Relaxed point defects in Sn4Zr3TiO12 (R-3)

Each is one defect in a periodic cell, named by the atoms that it adds and removes. Nearby atoms may have rearranged, and its site needn't be the most stable one. Unless it was free, the lattice is the bulk crystal's, which may come from another functional.

N in place of one O atom (NO47Sn16Ti4Zr12, charge +1), loosely relaxed in r2SCAN+rVV10:
80
Lattice="-5.3334 -9.2377 0 -10.6668 0 0 0 -6.1585 -13.5556" pbc="T T T"
Ti -10.868 -12.457 -13.479
Zr -5.501 -12.345 -13.468
Ti -5.55 -9.329 -13.526
Zr -13.492 -13.959 -13.311
Zr -8.176 -7.816 -13.337
O -3.836 -9.313 -12.467
O -11.623 -13.877 -12.357
O -9.157 -12.458 -12.447
O -11.661 -10.985 -12.413
O -6.324 -10.774 -12.403
O -11.817 -7.937 -12.412
O -6.307 -7.921 -12.395
O -3.65 -6.288 -12.432
O -6.482 -13.893 -12.336
O -14.42 -12.384 -12.307
O -9.122 -9.388 -12.343
N -9.014 -6.277 -12.154
Sn -10.933 -6.323 -11.471
Sn -8.17 -10.938 -11.31
Sn -13.5 -10.772 -11.325
Sn -5.419 -6.302 -11.318
Sn -10.482 -12.202 -9.044
Sn -5.178 -12.24 -9.023
Sn -7.848 -7.606 -9.05
Sn -2.405 -7.524 -8.995
O -12.365 -12.216 -7.986
O -4.329 -10.577 -7.953
O -12.233 -9.135 -8.012
O -4.271 -7.668 -8.004
O -6.932 -6.022 -7.986
O -4.198 -4.564 -7.97
O -6.974 -12.211 -7.948
O -9.566 -10.575 -7.949
O -6.801 -9.141 -7.943
O -9.701 -7.475 -7.925
O -1.491 -6.006 -7.897
O -9.657 -4.612 -7.91
Zr -13.202 -10.641 -6.892
Zr -7.778 -10.624 -6.863
Ti -5.151 -9.145 -6.859
Zr -5.142 -6.108 -6.912
Zr -10.489 -9.059 -6.813
Ti -10.479 -6.038 -6.82
Zr -7.86 -4.539 -6.84
Zr -2.444 -4.517 -6.775
O -11.44 -10.589 -5.759
O -5.981 -10.539 -5.793
O -14.154 -9.13 -5.821
O -5.956 -7.682 -5.822
O -11.329 -7.479 -5.76
O -8.827 -6.042 -5.772
O -6.071 -4.595 -5.764
O -8.718 -9.136 -5.726
O -3.414 -6.024 -5.733
O -11.318 -4.6 -5.743
O -8.665 -2.951 -5.736
O -3.297 -2.939 -5.709
Sn -13.183 -7.601 -4.643
Sn -7.778 -7.58 -4.65
Sn -5.184 -2.971 -4.638
Sn -10.471 -2.949 -4.631
Sn -10.972 -9.33 -2.119
Sn -5.411 -9.319 -2.127
Sn -2.852 -4.826 -2.128
Sn -8.16 -4.698 -2.133
O -7.311 -9.348 -1.084
O -7.244 -6.285 -1.059
O -1.933 -3.198 -1.122
O -4.707 -1.742 -1.057
O -10.027 -7.728 -1.03
O -4.553 -7.714 -0.973
O -10.016 -4.865 -1.036
O -4.699 -4.639 -1.02
O -7.195 -3.17 -0.968
O -9.893 -1.731 -1.01
O -12.705 -9.347 -0.934
O -12.509 -6.31 -0.943
Zr -2.91 -1.697 -0.058
Zr -8.235 -7.78 -0.015
Zr -10.837 -3.289 -0.003

N in place of one O atom (NO47Sn16Ti4Zr12, atomic moments summing to 0.8 μB), loosely relaxed in r2SCAN+rVV10:
80
Lattice="-5.3334 -9.2377 0 -10.6668 0 0 0 -6.1585 -13.5556" pbc="T T T"
Zr -5.337 -12.236 -13.55
Zr -13.316 -13.842 -13.464
Ti -10.699 -12.32 -13.545
Zr -7.984 -7.697 -13.434
O -11.472 -13.737 -12.461
O -9 -12.325 -12.498
O -11.493 -10.865 -12.472
O -6.164 -10.668 -12.479
O -3.67 -9.224 -12.496
O -6.138 -7.813 -12.461
O -6.299 -13.76 -12.429
O -14.255 -12.292 -12.412
O -8.928 -9.257 -12.415
O -11.617 -7.788 -12.427
O -3.521 -6.147 -12.444
N -8.791 -6.142 -12.296
Sn -10.671 -6.147 -11.488
Sn -7.998 -10.812 -11.357
Sn -13.342 -10.722 -11.361
Sn -5.329 -6.164 -11.352
Sn -10.647 -12.32 -9.005
Sn -5.319 -12.347 -8.992
Sn -8.001 -7.709 -9.001
Sn -2.627 -7.68 -8.995
O -12.521 -12.337 -7.923
O -7.13 -12.334 -7.919
O -9.727 -10.695 -7.911
O -4.489 -10.689 -7.895
O -12.402 -9.26 -7.93
O -6.971 -9.251 -7.885
O -4.478 -7.802 -7.899
O -9.847 -7.603 -7.867
O -7.089 -6.132 -7.928
O -1.649 -6.144 -7.856
O -9.812 -4.736 -7.865
O -4.369 -4.692 -7.913
Zr -13.368 -10.758 -6.837
Zr -7.936 -10.748 -6.825
Zr -10.656 -9.185 -6.767
Ti -5.317 -9.245 -6.795
Ti -10.653 -6.163 -6.798
Zr -5.312 -6.221 -6.839
Zr -8.031 -4.657 -6.774
Zr -2.604 -4.646 -6.754
O -11.599 -10.711 -5.694
O -6.155 -10.67 -5.738
O -14.321 -9.256 -5.747
O -8.88 -9.269 -5.677
O -6.133 -7.799 -5.746
O -11.483 -7.6 -5.712
O -8.992 -6.162 -5.717
O -3.57 -6.142 -5.674
O -11.481 -4.721 -5.711
O -6.24 -4.71 -5.694
O -8.837 -3.073 -5.683
O -3.452 -3.066 -5.68
Sn -13.329 -7.714 -4.586
Sn -7.967 -7.701 -4.591
Sn -10.648 -3.07 -4.586
Sn -5.325 -3.085 -4.588
Sn -10.734 -9.23 -2.182
Sn -5.298 -9.23 -2.19
Sn -2.665 -4.651 -2.194
Sn -8.007 -4.589 -2.2
O -12.502 -9.238 -1.051
O -7.174 -9.239 -1.107
O -9.848 -7.599 -1.092
O -4.402 -7.598 -1.092
O -7.093 -6.173 -1.133
O -9.848 -4.718 -1.087
O -4.519 -4.515 -1.086
O -7.003 -3.064 -1.057
O -1.768 -3.049 -1.132
O -9.726 -1.619 -1.09
O -4.506 -1.629 -1.087
O -12.328 -6.153 -1.048
Zr -8.069 -7.662 -0.044
Zr -10.666 -3.146 -0.028
Ti -5.372 -3.064 -0.038
Zr -2.736 -1.57 -0.008

N in place of one O atom (NO95Sn32Ti8Zr24, charge -1), relaxed in r2SCAN+rVV10:
160
Lattice="0 12.3169 6.7778 10.6668 -6.1585 6.7778 10.6668 6.1585 -6.7778" pbc="T T T"
Sn 10.674 6.164 -4.585
Sn 7.964 4.63 -2.191
Sn 13.319 4.62 -2.209
Sn 10.679 9.232 -2.22
O 6.177 1.593 -1.114
O 11.6 1.631 -1.132
O 16.832 1.647 -1.095
O 3.666 3.069 -1.083
O 8.908 3.058 -1.138
O 14.341 3.081 -1.09
O 16.832 4.518 -1.087
O 11.491 4.713 -1.065
O 9.009 6.174 -1.071
O 14.235 6.194 -1.133
O 11.514 7.586 -1.077
O 6.289 7.651 -1.116
O 8.866 9.244 -1.132
O 14.133 9.226 -1.118
O 11.497 10.882 -1.086
O 9.01 12.326 -1.09
O 11.495 13.755 -1.093
O 6.177 4.539 -1.031
Zr 7.896 1.575 -0.064
Zr 2.739 1.576 -0.031
Zr 13.375 1.576 -0.035
Zr 18.622 1.571 -0.041
Zr 10.642 3.126 0.02
Ti 16 3.08 0.005
Zr 5.325 6.099 0.046
Zr 16.004 6.102 -0.035
Ti 10.661 6.156 -0.016
Zr 8.044 7.679 0.007
Zr 13.282 7.665 0.019
Zr 8.05 10.812 -0.037
Zr 13.283 10.802 -0.039
Ti 10.669 12.32 0.005
Zr 10.673 15.341 -0.036
Ti 5.296 3.177 0.142
O 1.858 -0.004 1.099
O 7.158 -0.002 1.125
O 12.533 0.014 1.103
O 17.807 0.012 1.109
O 4.494 1.594 1.072
O 9.728 1.596 1.084
O 15.159 1.648 1.056
O 20.383 1.611 1.103
O 1.75 3.013 1.131
O 12.428 3.042 1.117
O 7.042 3.056 1.097
O 17.661 3.066 1.056
N 4.512 4.526 1.139
O 15.177 4.523 1.058
O 9.84 4.72 1.077
O 7.117 6.219 1.144
O 12.329 6.16 1.079
O 17.755 6.182 1.116
O 9.847 7.605 1.066
O 15.077 7.615 1.105
O 4.405 7.684 1.108
O 12.478 9.248 1.115
O 7.214 9.266 1.109
O 15.058 10.848 1.102
O 9.827 10.894 1.06
O 7.1 12.292 1.112
O 12.331 12.307 1.055
O 9.847 13.764 1.058
O 12.42 15.415 1.11
O 9.742 16.854 1.102
Sn 5.337 -0.007 2.2
Sn 10.653 0.013 2.19
Sn 15.999 0.011 2.2
Sn 2.677 4.616 2.221
Sn 7.995 4.619 2.211
Sn 13.334 4.615 2.196
Sn 18.669 4.61 2.194
Sn 10.659 9.243 2.193
Sn 16.001 9.238 2.19
Sn 5.343 9.269 2.204
Sn 8.007 13.86 2.199
Sn 13.334 13.853 2.194
Sn 8.011 -1.529 4.567
Sn 13.364 -1.539 4.592
Sn 5.333 3.075 4.561
Sn 10.672 3.076 4.563
Sn 16.007 3.066 4.57
Sn 2.67 7.701 4.56
Sn 7.995 7.704 4.563
Sn 13.333 7.716 4.566
Sn 18.665 7.702 4.565
Sn 5.34 12.329 4.565
Sn 10.663 12.318 4.574
Sn 16.003 12.316 4.567
O 8.917 -3.104 5.643
O 8.857 3.071 5.645
O 14.122 3.086 5.643
O 3.58 6.134 5.646
O 14.245 6.149 5.642
O 8.907 9.273 5.644
O 19.567 9.276 5.643
O 0.943 10.696 5.649
O 3.509 12.298 5.637
O 14.192 12.312 5.649
O 11.592 -4.544 5.659
O 11.499 -1.441 5.717
O 9.009 0.015 5.703
O 14.248 0.065 5.651
O 11.501 1.444 5.705
O 6.279 1.462 5.658
O 6.259 4.702 5.654
O 11.497 4.734 5.679
O 16.93 4.712 5.652
O 9.004 6.161 5.69
O 11.494 7.601 5.687
O 6.158 7.788 5.702
O 16.824 7.804 5.699
O 3.675 9.239 5.706
O 14.343 9.259 5.703
O 6.18 10.66 5.709
O 11.614 10.704 5.661
O 16.842 10.675 5.704
O 8.815 12.298 5.662
O 19.467 12.308 5.653
Zr 8.047 4.649 6.739
Zr 13.283 4.651 6.735
Zr 10.669 9.184 6.748
Zr 10.681 -3.027 6.799
Ti 10.682 0 6.768
Zr 8.056 1.509 6.793
Zr 13.289 1.515 6.792
Zr 5.331 6.217 6.794
Ti 10.666 6.161 6.781
Zr 16 6.222 6.786
Ti 5.337 9.241 6.755
Ti 16.002 9.244 6.759
Zr 2.721 10.756 6.789
Zr 7.956 10.753 6.798
Zr 13.384 10.757 6.801
Zr 18.622 10.752 6.795
O 9.834 -1.44 7.847
O 9.825 4.727 7.832
O 12.326 6.153 7.832
O 9.846 7.602 7.838
O 15.173 7.806 7.848
O 12.314 0.03 7.852
O 9.83 1.439 7.859
O 7.2 3.089 7.878
O 12.469 3.105 7.884
O 15.055 4.708 7.874
O 7.099 6.118 7.897
O 4.509 7.794 7.855
O 6.999 9.231 7.85
O 17.662 9.243 7.85
O 12.427 9.26 7.893
O 4.499 10.662 7.852
O 9.745 10.684 7.892
O 15.171 10.678 7.855
Sn 10.665 3.086 8.972
Sn 8.005 7.698 8.974
Sn 13.336 7.69 8.977
Sn 10.677 6.163 11.346
